Relaxed crystal structures

AgSc3S4 (Pm-3m), relaxed in PBEsol:
{"group": "Pm-3m", "cell": {"a": 5.207}, "sites": [["Ag", "1a", 0, 0, 0], ["Sc", "3c", 0, 0.5, 0.5], ["S", "1b", 0.5, 0.5, 0.5], ["S", "3d", 0.5, 0, 0]]}

Cu3TiS4 (P-43m), relaxed in PBEsol:
{"group": "P-43m", "cell": {"a": 5.373}, "sites": [["Ti", "1a", 0, 0, 0], ["Cu", "3d", 0.5, 0, 0], ["S", "4e", 0.2432, 0.2432, 0.2432]]}

Ag3TiS4 (P-43m), relaxed in PBEsol:
{"group": "P-43m", "cell": {"a": 5.919}, "sites": [["Ti", "1a", 0, 0, 0], ["Ag", "3d", 0.5, 0, 0], ["S", "4e", 0.2228, 0.2228, 0.2228]]}
